Relaxed surfaces of SmFe2Co2B (Cmm2)

Miller indices refer to the conventional cell with roughly a = 5.1 Å, b = 8.9 Å, c = 6.9 Å. A slab's termination, or an adsorbate's site, needn't be the most stable one. Unless it was free, the lattice is the bulk crystal's, which may come from another functional.

A (043) slab (16 B, 32 Co, 32 Fe and 16 Sm atoms, net moment 0.6 μB), relaxed in r2SCAN with the first 36 atoms held:
96
Lattice="5.1652 0 0 2.5826 19.1231 0 0 0 28.0074" pbc="T T F"
Sm 5.165 1.171 11.738
Fe 1.291 4.12 11.966
Fe 3.874 4.12 11.966
Co 2.583 13.681 11.967
B 2.583 15.777 11.991
Fe 2.583 11.212 12.316
Sm 2.583 6.745 12.507
Fe 2.583 2.143 12.828
Co 1.291 9.29 13.124
Co 3.874 9.29 13.124
B 5.165 16.801 13.057
Co 5.165 18.857 13.119
Sm 5.165 12.263 13.33
Co 5.165 5.65 13.559
B 5.165 7.745 13.584
Fe 3.874 15.212 13.559
Fe 6.457 15.212 13.559
Fe 5.165 3.181 13.908
Sm 2.583 17.837 14.099
Fe 2.583 13.235 14.421
B 2.583 8.77 14.649
Co 1.291 1.259 14.716
Co 3.874 1.259 14.716
Co 2.583 10.826 14.711
Sm 2.583 4.232 14.922
Fe 1.291 7.181 15.151
Fe 3.874 7.181 15.151
Co 5.165 16.742 15.152
B 5.165 18.837 15.176
Fe 5.165 14.272 15.5
Sm 5.165 9.806 15.692
Fe 5.165 5.204 16.013
B 5.165 0.738 16.242
Co 5.165 2.795 16.303
Co 3.874 12.351 16.308
Co 6.457 12.351 16.308
Sm 2.583 12.031 7.705
Fe 2.583 6.857 8.157
B 2.583 2.581 8.372
Co 3.925 14.265 8.523
Co 6.406 14.265 8.523
Sm 5.165 17.173 8.535
Co 2.583 4.505 8.554
B 5.165 12.711 8.741
Fe 1.278 1.053 8.857
Fe 3.887 1.053 8.857
Sm 5.165 3.884 8.978
Co 5.165 10.642 8.99
Fe 5.165 8.089 9.12
Fe 2.583 18.238 9.724
Co 2.583 15.827 9.847
B 2.583 13.756 9.903
Co 1.309 6.261 9.981
Co 3.857 6.261 9.981
Sm 2.583 9.189 10.121
Co 2.583 2.6 10.391
Fe 3.869 12.131 10.354
Fe 6.461 12.131 10.354
B 2.583 4.682 10.465
Fe 2.583 0.088 10.707
Sm 5.165 14.777 10.931
Fe 5.165 10.15 11.279
B 5.165 5.683 11.462
Co 5.165 7.762 11.503
Co 3.875 17.312 11.519
Co 6.456 17.312 11.519
Sm 2.583 15.189 16.601
B 2.583 10.811 16.743
Fe 3.878 18.294 16.743
Fe 6.453 18.294 16.743
Co 2.583 8.7 16.752
Fe 2.583 6.277 17.098
Sm 2.583 1.79 17.293
Fe 5.165 16.349 17.59
B 5.165 11.84 17.75
Co 5.165 13.88 17.896
Co 1.245 4.352 17.974
Co 3.921 4.352 17.974
Sm 5.165 7.211 18.219
B 5.165 2.773 18.318
Fe 3.853 10.273 18.311
Fe 6.477 10.273 18.311
Co 5.165 0.665 18.405
Fe 2.583 17.341 18.58
Fe 2.583 8.364 19.139
B 2.583 3.779 19.372
Co 2.583 5.824 19.406
Co 3.873 15.488 19.393
Co 6.458 15.488 19.393
Sm 2.583 12.687 19.496
Co 5.165 12.046 19.668
Sm 5.165 18.396 19.736
Fe 1.275 2.288 19.834
Fe 3.89 2.288 19.834
B 5.165 13.992 19.879
Fe 5.165 9.729 20.193

A (100) slab (20 B, 40 Co, 40 Fe and 20 Sm atoms), relaxed in r2SCAN with the first 48 atoms held:
120
Lattice="8.834 0 0 0 13.7878 0 0 0 27.0818" pbc="T T F"
Sm 0 0.028 11.604
Co 4.417 1.995 11.604
Sm 0 3.514 11.604
B 2.948 3.489 11.604
B 5.886 3.489 11.604
Co 4.417 4.929 11.604
Sm 0 6.922 11.604
Fe 2.957 6.867 11.604
Fe 5.877 6.867 11.604
Co 4.417 8.889 11.604
Sm 0 10.408 11.604
B 2.948 10.383 11.604
B 5.886 10.383 11.604
Co 4.417 11.823 11.604
Fe 2.957 13.761 11.604
Fe 5.877 13.761 11.604
Fe 2.209 1.996 12.895
Fe 6.626 1.996 12.895
Co 2.209 4.922 12.895
Co 6.626 4.922 12.895
Fe 2.209 8.89 12.895
Fe 6.626 8.89 12.895
Co 2.209 11.816 12.895
Co 6.626 11.816 12.895
Sm 4.417 0.028 14.187
Co 0 1.995 14.187
B 1.469 3.489 14.187
Sm 4.417 3.514 14.187
B 7.365 3.489 14.187
Co 0 4.929 14.187
Fe 1.46 6.867 14.187
Sm 4.417 6.922 14.187
Fe 7.374 6.867 14.187
Co 0 8.889 14.187
B 1.469 10.383 14.187
Sm 4.417 10.408 14.187
B 7.365 10.383 14.187
Co 0 11.823 14.187
Fe 1.46 13.761 14.187
Fe 7.374 13.761 14.187
Fe 2.209 1.996 15.478
Fe 6.626 1.996 15.478
Co 2.209 4.922 15.478
Co 6.626 4.922 15.478
Fe 2.209 8.89 15.478
Fe 6.626 8.89 15.478
Co 2.209 11.816 15.478
Co 6.626 11.816 15.478
Fe 2.035 1.887 7.79
Fe 6.799 1.887 7.79
Fe 2.035 8.781 7.79
Fe 6.799 8.781 7.79
Co 2.078 4.96 7.863
Co 6.756 4.96 7.863
Co 2.078 11.854 7.863
Co 6.756 11.854 7.863
Sm 4.417 0 8.996
Co 0 2.07 9.02
Sm 4.417 3.438 8.967
B 1.512 3.464 9.05
B 7.322 3.464 9.05
Co 0 4.832 9.01
Sm 4.417 6.894 8.996
Co 0 8.964 9.02
Sm 4.417 10.332 8.967
B 1.512 10.358 9.05
B 7.322 10.358 9.05
Co 0 11.726 9.01
Fe 1.358 6.883 9.091
Fe 7.476 6.883 9.091
Fe 1.358 13.777 9.091
Fe 7.476 13.777 9.091
Fe 2.226 1.974 10.334
Fe 6.608 1.974 10.334
Co 2.256 4.932 10.272
Co 6.578 4.932 10.272
Fe 2.226 8.868 10.334
Fe 6.608 8.868 10.334
Co 2.256 11.826 10.272
Co 6.578 11.826 10.272
Sm 0 0.024 16.693
Sm 0 6.917 16.693
Fe 2.947 6.86 16.738
Fe 5.887 6.86 16.738
Fe 2.947 13.754 16.738
Fe 5.887 13.754 16.738
Co 4.417 1.988 16.778
Sm 0 3.527 16.774
B 2.956 3.497 16.808
B 5.878 3.497 16.808
Co 4.417 4.941 16.785
Co 4.417 8.882 16.778
Sm 0 10.421 16.774
B 2.956 10.391 16.808
B 5.878 10.391 16.808
Co 4.417 11.835 16.785
Fe 2.243 1.969 18.079
Fe 6.591 1.969 18.079
Fe 2.243 8.863 18.079
Fe 6.591 8.863 18.079
Co 2.265 4.919 18.177
Co 6.569 4.919 18.177
Co 2.265 11.813 18.177
Co 6.569 11.813 18.177
Fe 1.336 0.007 19.211
Sm 4.417 0.022 19.182
Fe 7.498 0.007 19.211
B 1.434 3.466 19.21
B 7.4 3.466 19.21
Fe 1.336 6.901 19.211
Sm 4.417 6.916 19.182
Fe 7.498 6.901 19.211
B 1.434 10.36 19.21
B 7.4 10.36 19.21
Co 0 2.124 19.25
Sm 4.417 3.5 19.32
Co 0 4.817 19.267
Co 0 9.018 19.25
Sm 4.417 10.394 19.32
Co 0 11.711 19.267

A (130) slab (20 B, 40 Co, 40 Fe and 20 Sm atoms, net moment 0.6 μB), relaxed in r2SCAN with the first 32 atoms held:
120
Lattice="8.9185 0 0 0 13.7878 0 0 0 28.2508" pbc="T T F"
Co 2.132 1.965 12.846
Co 6.591 1.972 12.846
Co 2.132 4.899 12.846
Fe 6.591 4.898 12.846
Co 2.132 8.859 12.846
Co 6.591 8.866 12.846
Co 2.132 11.793 12.846
Fe 6.591 11.792 12.846
Fe 2.855 0.027 14.114
Fe 5.84 0.027 14.136
Co 4.347 1.972 14.125
B 2.859 3.405 14.123
B 5.835 3.405 14.128
Sm 8.806 3.38 14.125
Fe 4.347 4.898 14.125
Fe 2.855 6.921 14.114
Fe 5.84 6.921 14.136
Sm 8.806 6.866 14.125
Co 4.347 8.866 14.125
B 2.859 10.299 14.123
B 5.835 10.299 14.128
Sm 8.806 10.274 14.125
Fe 4.347 11.792 14.125
Sm 8.806 13.76 14.125
Co 2.104 1.972 15.404
Co 6.563 1.965 15.404
Fe 2.104 4.898 15.404
Co 6.563 4.899 15.404
Co 2.104 8.866 15.404
Co 6.563 8.859 15.404
Fe 2.104 11.792 15.404
Co 6.563 11.793 15.404
Co 2.327 1.966 7.904
Co 2.227 4.934 7.953
Fe 4.341 11.691 8.897
Co 4.464 2.048 9.01
Sm 8.701 3.422 8.97
Fe 4.442 4.852 8.957
Sm 8.77 10.304 9.047
Sm 0.016 0.014 9.126
Fe 3.041 0.005 9.127
B 2.94 3.431 9.071
Fe 3.02 6.912 9.086
Fe 5.76 6.923 9.096
Sm 8.905 6.868 9.132
Co 4.38 8.96 9.06
B 2.909 10.292 9.12
Fe 5.753 13.749 9.091
B 5.864 3.435 9.196
B 5.811 10.32 9.158
Co 6.632 1.932 10.196
Co 2.104 1.959 10.243
Co 6.609 4.942 10.233
Co 2.082 8.877 10.181
Co 6.633 8.879 10.18
Fe 2.099 11.79 10.232
Co 6.594 11.79 10.212
Fe 2.129 4.929 10.307
Co 8.811 1.971 11.54
B 7.321 3.402 11.531
Co 8.818 8.863 11.549
B 1.39 10.294 11.539
B 7.33 10.302 11.528
Fe 1.42 0.025 11.605
Fe 7.349 0.016 11.566
B 1.373 3.399 11.565
Sm 4.367 3.364 11.564
Fe 8.812 4.899 11.556
Fe 1.402 6.94 11.609
Sm 4.378 6.854 11.623
Fe 7.34 6.934 11.574
Sm 4.358 10.262 11.56
Fe 8.828 11.797 11.555
Sm 4.389 13.741 11.626
Sm 4.342 6.835 16.631
Sm 4.348 13.749 16.631
Fe 1.358 0.049 16.684
Fe 7.322 0.043 16.665
Co 8.767 1.984 16.708
B 1.335 3.404 16.697
Sm 4.316 3.361 16.699
B 7.282 3.405 16.701
Fe 8.766 4.895 16.693
Fe 1.351 6.922 16.691
Fe 7.309 6.915 16.675
Co 8.778 8.874 16.698
Sm 4.323 10.242 16.695
B 1.345 10.295 16.697
B 7.305 10.302 16.684
Fe 8.786 11.804 16.681
Co 2.072 4.902 17.947
Co 2.096 11.824 17.936
Co 2.033 1.989 18.016
Fe 6.587 4.9 18.009
Co 2.054 8.835 17.999
Co 6.594 8.836 18.004
Fe 6.559 11.847 17.958
Co 6.591 1.979 18.053
Fe 2.942 0.028 19.127
B 5.806 3.418 19.118
Fe 2.958 6.879 19.121
Fe 5.705 0.049 19.224
B 2.835 3.449 19.205
Fe 5.711 6.898 19.165
Sm 8.801 6.932 19.23
B 2.774 10.315 19.223
B 5.827 10.308 19.187
Sm 8.829 13.786 19.21
Co 4.38 2.064 19.259
Sm 8.686 3.45 19.331
Fe 4.38 4.819 19.315
Co 4.325 8.947 19.267
Sm 8.791 10.353 19.288
Fe 4.301 11.738 19.256
Co 6.452 11.825 20.319
Co 2.271 1.962 20.377
Fe 2.158 5.012 20.401
Co 2.235 8.787 20.382
Co 6.439 8.856 20.389
Fe 2.217 11.924 20.427

A (043) slab (16 B, 32 Co, 32 Fe and 16 Sm atoms, net moment 0.9 μB), relaxed in r2SCAN with the first 36 atoms held:
96
Lattice="5.1652 0 0 2.5826 19.1231 0 0 0 27.8773" pbc="T T F"
Co 5.165 5.65 11.646
Fe 3.874 15.212 11.645
Fe 6.457 15.212 11.645
B 5.165 7.745 11.67
Fe 5.165 3.181 11.994
Sm 2.583 17.837 12.186
Fe 2.583 13.235 12.507
B 2.583 8.77 12.736
Co 1.291 1.259 12.802
Co 3.874 1.259 12.802
Co 2.583 10.826 12.797
Sm 2.583 4.232 13.009
Fe 1.291 7.181 13.237
Fe 3.874 7.181 13.237
Co 5.165 16.742 13.238
B 5.165 18.837 13.262
Fe 5.165 14.272 13.587
Sm 5.165 9.806 13.778
Fe 5.165 5.204 14.099
B 5.165 0.738 14.328
Co 5.165 2.795 14.39
Co 3.874 12.351 14.395
Co 6.457 12.351 14.395
Sm 2.583 15.324 14.601
Co 2.583 8.711 14.83
Fe 3.874 18.273 14.83
Fe 6.457 18.273 14.83
B 2.583 10.806 14.855
Fe 2.583 6.241 15.179
Sm 2.583 1.774 15.37
Fe 5.165 16.295 15.692
B 5.165 11.83 15.92
Co 1.291 4.32 15.987
Co 3.874 4.32 15.987
Co 5.165 13.887 15.982
Sm 5.165 7.292 16.193
Fe 2.583 17.911 7.828
B 2.583 13.671 8.042
Co 1.326 6.167 8.187
Co 3.84 6.167 8.187
Sm 2.583 9.158 8.231
Co 2.583 15.591 8.243
Fe 3.885 12.155 8.534
Fe 6.445 12.155 8.534
Co 2.583 2.618 8.646
B 2.583 4.672 8.557
Sm 5.165 15.012 8.623
Fe 2.583 0.022 8.815
Fe 5.165 10.223 9.425
Co 5.165 7.811 9.515
B 5.165 5.729 9.616
Co 3.852 17.362 9.669
Co 6.478 17.362 9.669
Sm 5.165 1.204 9.752
Fe 1.258 4.11 10.013
Fe 3.907 4.11 10.013
Co 2.583 13.703 10.064
B 2.583 15.775 10.15
Fe 2.583 11.197 10.392
Sm 2.583 6.742 10.598
Fe 2.583 2.125 10.923
B 5.165 16.779 11.145
Co 1.295 9.285 11.206
Co 3.871 9.285 11.206
Co 5.165 18.86 11.195
Sm 5.165 12.373 11.365
Co 5.165 0.674 16.437
B 5.165 2.785 16.432
Fe 3.87 10.263 16.419
Fe 6.461 10.263 16.419
Fe 2.583 17.355 16.732
Sm 2.583 12.864 16.965
Fe 2.583 8.32 17.265
B 2.583 3.803 17.431
Co 2.583 5.848 17.565
Co 3.883 15.438 17.618
Co 6.448 15.438 17.618
Sm 5.165 18.409 17.785
Fe 1.268 2.233 17.993
Fe 3.897 2.233 17.993
B 5.165 13.881 18.041
Co 5.165 11.755 18.07
Fe 5.165 9.322 18.268
Fe 5.165 0.288 18.837
Co 2.583 16.937 19.021
Sm 5.165 4.69 19.085
Co 1.29 7.454 19.061
Co 3.875 7.454 19.061
B 2.583 14.887 19.176
Co 2.583 3.996 19.349
Sm 2.583 10.323 19.435
B 2.583 5.95 19.55
Fe 3.861 13.268 19.52
Fe 6.47 13.268 19.52
Fe 2.583 1.643 19.849
Sm 5.165 15.809 20.149

A (201) slab (20 B, 40 Co, 40 Fe and 20 Sm atoms, net moment 0.7 μB), relaxed in r2SCAN with the first 42 atoms held:
120
Lattice="8.834 0 0 0 14.7235 0 0 0 27.5524" pbc="T T F"
Sm 0 3.65 12.048
Sm 4.417 11.012 12.048
Fe 2.957 3.599 12.067
Fe 5.877 3.599 12.067
Fe 1.46 10.96 12.067
Fe 7.374 10.96 12.067
Fe 2.209 5.946 12.567
Fe 6.626 5.946 12.567
Fe 2.209 13.308 12.567
Fe 6.626 13.308 12.567
Co 4.417 1.784 12.747
Co 0 9.146 12.747
Sm 0 0.459 13.244
Sm 4.417 7.82 13.244
B 2.948 0.436 13.252
B 5.886 0.436 13.252
B 1.469 7.797 13.252
B 7.365 7.797 13.252
Co 0 6.398 13.776
Co 4.417 13.76 13.776
Co 2.209 2.23 13.959
Co 6.626 2.23 13.959
Co 2.209 9.592 13.959
Co 6.626 9.592 13.959
Fe 1.46 4.505 14.486
Fe 7.374 4.505 14.486
Sm 4.417 4.556 14.467
Sm 0 11.918 14.467
Fe 2.957 11.866 14.486
Fe 5.877 11.866 14.486
Fe 2.209 6.852 14.985
Fe 6.626 6.852 14.985
Fe 2.209 14.214 14.985
Fe 6.626 14.214 14.985
Co 0 2.69 15.166
Co 4.417 10.052 15.166
B 1.469 1.342 15.671
B 7.365 1.342 15.671
Sm 4.417 1.365 15.662
Sm 0 8.727 15.662
B 2.948 8.703 15.671
B 5.886 8.703 15.671
Fe 2.022 4.165 7.886
Fe 6.812 4.165 7.886
Co 0 7.229 8.034
Co 4.417 14.567 8.002
Sm 0 14.046 8.343
Sm 4.417 6.44 8.396
B 1.526 6.079 8.478
B 7.308 6.079 8.478
B 2.97 13.398 8.561
B 5.864 13.398 8.561
Co 0 4.676 8.928
Co 4.417 12.075 8.989
Co 2.34 0.426 9.238
Co 6.494 0.426 9.238
Co 2.088 7.813 9.277
Co 6.746 7.813 9.277
Sm 4.417 2.74 9.516
Sm 0 10.076 9.526
Fe 1.391 2.638 9.648
Fe 7.443 2.638 9.648
Fe 3.032 10.073 9.681
Fe 5.802 10.073 9.681
Fe 2.265 5.041 10.139
Fe 6.569 5.041 10.139
Fe 2.113 12.403 10.099
Fe 6.721 12.403 10.099
Co 4.417 8.292 10.44
Co 0 0.892 10.453
Sm 0 6.895 10.838
B 1.475 14.262 10.824
B 7.359 14.262 10.824
B 2.959 6.906 10.852
B 5.875 6.906 10.852
Sm 4.417 14.237 10.858
Co 4.417 5.504 11.344
Co 0 12.864 11.297
Co 2.203 8.733 11.548
Co 6.631 8.733 11.548
Co 2.224 1.349 11.56
Co 6.61 1.349 11.56
Co 4.417 7.33 16.233
Co 0 14.678 16.199
Co 2.192 3.14 16.369
Co 6.642 3.14 16.369
Co 2.252 10.484 16.4
Co 6.582 10.484 16.4
Sm 0 5.442 16.789
Sm 4.417 12.747 16.79
Fe 2.97 5.426 16.888
Fe 5.864 5.426 16.888
Fe 1.42 12.791 16.887
Fe 7.414 12.791 16.887
Fe 2.177 0.384 17.412
Fe 6.657 0.384 17.412
Fe 2.263 7.769 17.433
Fe 6.571 7.769 17.433
Co 4.417 3.552 17.646
Co 0 10.888 17.708
B 2.899 2.276 18.065
B 5.935 2.276 18.065
B 1.487 9.593 18.081
B 7.347 9.593 18.081
Sm 0 2.282 18.183
Sm 4.417 9.535 18.331
Co 0 8.32 18.482
Co 4.417 0.967 18.573
Co 2.212 11.439 18.604
Co 6.622 11.439 18.604
Co 2.218 4.101 18.682
Co 6.616 4.101 18.682
Fe 1.392 6.325 19.097
Fe 7.442 6.325 19.097
Fe 3.051 13.652 19.102
Fe 5.783 13.652 19.102
Sm 0 13.555 19.343
Sm 4.417 5.851 19.38
Fe 2.343 1.178 19.744
Fe 6.491 1.178 19.744

A (041) slab (12 B, 24 Co, 24 Fe and 12 Sm atoms, net moment 0.5 μB), relaxed in r2SCAN with the first 26 atoms held:
72
Lattice="5.1652 0 0 2.5826 14.478 0 0 0 27.7358" pbc="T T F"
Sm 2.583 4.069 11.593
B 5.165 7.814 11.936
Co 5.165 2.171 12.201
Co 3.874 9.403 12.203
Co 6.457 9.403 12.203
Fe 2.583 11.484 12.323
Sm 2.583 0.824 12.633
Fe 5.165 4.462 13
Fe 1.291 6.617 13.096
Fe 3.874 6.617 13.096
Co 2.583 13.856 13.096
B 2.583 8.265 13.344
Sm 5.165 11.982 13.696
B 5.165 1.248 14.04
Co 1.291 2.838 14.306
Co 3.874 2.838 14.306
Co 2.583 10.084 14.304
Fe 2.583 4.919 14.426
Sm 5.165 8.736 14.736
Fe 2.583 12.375 15.103
Fe 1.291 0.052 15.199
Fe 3.874 0.052 15.199
Co 2.583 7.29 15.199
B 2.583 1.699 15.447
Sm 5.165 5.417 15.799
B 2.583 9.161 16.143
B 2.583 6.534 7.941
Co 3.89 7.989 8.098
Co 6.44 7.989 8.098
Co 2.583 0.857 8.233
Fe 5.165 10.233 8.213
Sm 2.583 14.006 8.354
Fe 2.583 3.207 8.85
Fe 1.274 5.306 8.842
Fe 3.892 5.306 8.842
Co 5.165 12.494 9.063
B 5.165 6.898 9.198
Sm 2.583 10.59 9.473
B 5.165 14.352 9.901
Fe 5.165 3.534 10.042
Co 1.287 1.494 10.087
Co 3.878 1.494 10.087
Co 5.165 8.765 10.054
Sm 2.583 7.394 10.583
Fe 5.165 11.005 10.922
Co 5.165 5.91 11.016
Fe 3.853 13.176 10.999
Fe 6.477 13.176 10.999
B 5.165 0.357 11.227
Co 2.583 3.519 16.406
Co 3.862 10.746 16.451
Co 6.468 10.746 16.451
Fe 5.165 12.857 16.517
Sm 5.165 2.199 16.817
Fe 2.583 5.789 17.183
Co 2.583 0.745 17.321
Fe 3.858 7.946 17.312
Fe 6.473 7.946 17.312
B 5.165 9.599 17.608
Sm 2.583 13.366 17.911
B 2.583 2.628 18.214
Co 5.165 11.46 18.413
Fe 5.165 6.177 18.542
Co 1.306 4.159 18.593
Co 3.859 4.159 18.593
Sm 2.583 10.021 19.062
Fe 5.165 13.772 19.181
Co 5.165 8.342 19.252
Fe 1.303 1.479 19.397
Fe 3.862 1.479 19.397
B 5.165 3.032 19.505
Sm 2.583 6.406 19.976

A (041) slab (12 B, 24 Co, 24 Fe and 12 Sm atoms, net moment 0.6 μB), relaxed in r2SCAN with the first 26 atoms held:
72
Lattice="5.1652 0 0 2.5826 14.478 0 0 0 27.7273" pbc="T T F"
B 2.583 12.135 11.584
Sm 2.583 1.374 11.936
B 5.165 5.119 12.28
Co 1.291 6.708 12.547
Co 3.874 6.708 12.547
Co 2.583 13.954 12.545
Fe 2.583 8.789 12.666
Sm 5.165 12.607 12.976
Fe 5.165 1.767 13.343
Fe 1.291 3.922 13.439
Fe 3.874 3.922 13.439
Co 2.583 11.16 13.44
B 2.583 5.569 13.688
Sm 5.165 9.287 14.04
B 2.583 13.031 14.383
Co 1.291 0.143 14.65
Co 3.874 0.143 14.65
Co 2.583 7.389 14.648
Fe 2.583 2.224 14.77
Sm 5.165 6.041 15.079
Fe 2.583 9.68 15.447
Co 2.583 4.595 15.543
Fe 3.874 11.835 15.542
Fe 6.457 11.835 15.542
B 5.165 13.482 15.791
Sm 5.165 2.722 16.143
Sm 5.165 0.217 7.772
B 2.583 3.787 8.266
Co 1.275 5.248 8.424
Co 3.89 5.248 8.424
Co 5.165 12.811 8.411
Fe 5.165 7.495 8.558
Sm 2.583 11.199 8.654
Fe 2.583 0.473 9.211
Fe 1.268 2.567 9.152
Fe 3.897 2.567 9.152
Co 5.165 9.759 9.415
B 5.165 4.165 9.534
Sm 2.583 7.854 9.832
B 5.165 11.689 10.102
Co 5.165 6.034 10.391
Co 3.842 13.268 10.402
Co 6.489 13.268 10.402
Fe 5.165 0.894 10.563
Sm 2.583 4.669 10.912
Fe 5.165 8.295 11.267
Fe 3.865 10.495 11.315
Fe 6.466 10.495 11.315
Co 5.165 3.225 11.368
B 2.583 6.465 16.498
Co 2.583 0.831 16.749
Co 3.855 8.064 16.77
Co 6.476 8.064 16.77
Fe 5.165 10.154 16.855
Sm 2.583 13.971 17.149
Fe 1.302 5.239 17.647
Fe 3.863 5.239 17.647
Fe 2.583 3.133 17.69
Co 5.165 12.508 17.666
B 5.165 6.928 17.836
Sm 2.583 10.646 18.248
B 5.165 14.371 18.552
Co 5.165 8.732 18.761
Co 1.319 1.42 18.925
Co 3.846 1.42 18.925
Fe 5.165 3.481 18.957
Sm 2.583 7.289 19.379
Co 5.165 5.887 19.485
Fe 5.165 11.025 19.521
Fe 3.885 13.203 19.741
Fe 6.446 13.203 19.741
B 5.165 0.284 19.809

A (401) slab (20 B, 40 Co, 40 Fe and 20 Sm atoms, net moment 1.2 μB), relaxed in r2SCAN with the first 48 atoms held:
120
Lattice="8.834 0 0 -4.417 14.0276 0 0 0 27.7956" pbc="T T F"
Co 2.209 6.026 11.539
Co 6.626 6.026 11.539
Co 0 13.047 11.538
B -1.469 11.632 11.803
B 1.469 11.632 11.803
Sm 4.417 11.656 11.798
Fe 2.209 3.151 12.078
Fe 6.626 3.151 12.078
Co 0 10.164 12.078
Sm 4.417 8.23 12.44
Fe -1.46 8.176 12.45
Fe 1.46 8.176 12.45
Co 0 6.271 12.807
Co -2.209 13.278 12.808
Co 2.209 13.278 12.808
B -1.469 4.856 13.072
B 1.469 4.856 13.072
Sm 4.417 4.88 13.067
Co 0 3.388 13.347
Fe -2.209 10.402 13.347
Fe 2.209 10.402 13.347
Fe 1.46 1.4 13.719
Fe 7.374 1.4 13.719
Sm 4.417 1.454 13.709
Co 2.209 6.502 14.078
Co 6.626 6.502 14.078
Co 4.417 13.523 14.076
B -2.948 12.107 14.341
Sm 0 12.132 14.337
B 2.948 12.107 14.341
Fe 2.209 3.626 14.616
Fe 6.626 3.626 14.616
Co 4.417 10.639 14.616
Sm 0 8.706 14.978
Fe 2.957 8.651 14.989
Fe 5.877 8.651 14.989
Co 4.417 6.746 15.345
Co -2.209 13.753 15.347
Co 2.209 13.753 15.347
B 2.948 5.331 15.611
B 5.886 5.331 15.611
Sm 0 5.356 15.606
Co 4.417 3.863 15.886
Fe -2.209 10.878 15.885
Fe 2.209 10.878 15.885
Sm 0 1.929 16.248
Fe 2.957 1.875 16.258
Fe 5.877 1.875 16.258
Co 0 5.173 7.767
Co -2.314 12.404 7.909
Co 2.314 12.404 7.909
Sm 4.417 4.626 8.024
B 1.443 3.936 8.124
B 7.391 3.936 8.124
Co 0 2.555 8.322
Fe -2.386 9.356 8.352
Fe 2.386 9.356 8.352
Sm 4.417 0.565 8.607
Fe 1.353 0.521 8.772
Fe 7.481 0.521 8.772
Co 4.417 12.497 9.016
Co 2.083 5.534 9.089
Co 6.751 5.534 9.089
Sm 0 11.1 9.237
B -2.917 11.131 9.321
B 2.917 11.131 9.321
Fe 2.299 2.702 9.481
Fe 6.535 2.702 9.481
Co 4.417 9.739 9.517
Sm 0 7.646 9.801
Fe 3.029 7.654 9.912
Fe 5.805 7.654 9.912
Co -2.16 12.833 10.227
Co 2.16 12.833 10.227
Co 4.417 5.778 10.38
Sm 0 4.331 10.546
B 2.942 4.394 10.514
B 5.892 4.394 10.514
Co 4.417 2.942 10.742
Fe -2.189 9.891 10.829
Fe 2.189 9.891 10.829
Fe 2.974 0.938 11.155
Fe 5.86 0.938 11.155
Sm 0 0.964 11.234
Co 2.22 6.983 16.604
Co 6.614 6.983 16.604
Co 0 14.012 16.639
B -1.455 12.595 16.9
B 1.455 12.595 16.9
Sm 4.417 12.635 16.88
Fe 2.226 4.08 17.158
Fe 6.608 4.08 17.158
Co 0 11.105 17.18
Sm 4.417 9.2 17.423
Fe -1.447 9.137 17.507
Fe 1.447 9.137 17.507
Co 0 7.159 17.929
Co 2.29 0.189 18.01
Co 6.544 0.189 18.01
B -1.511 5.82 18.112
B 1.511 5.82 18.112
Sm 4.417 5.872 18.24
Co 0 4.417 18.399
Fe -2.148 11.329 18.438
Fe 2.148 11.329 18.438
Fe 1.38 2.336 18.701
Fe 7.454 2.336 18.701
Sm 4.417 2.451 18.735
Co -2.18 7.511 19.045
Co 2.18 7.511 19.045
Co 0 0.319 19.116
B -2.991 13.003 19.277
B 2.991 13.003 19.277
Sm 0 12.987 19.427
Co 4.417 11.686 19.534
Fe 2.054 4.526 19.615
Fe 6.78 4.526 19.615
Fe -3.01 9.627 19.837
Fe 3.01 9.627 19.837
Sm 0 9.178 20.029
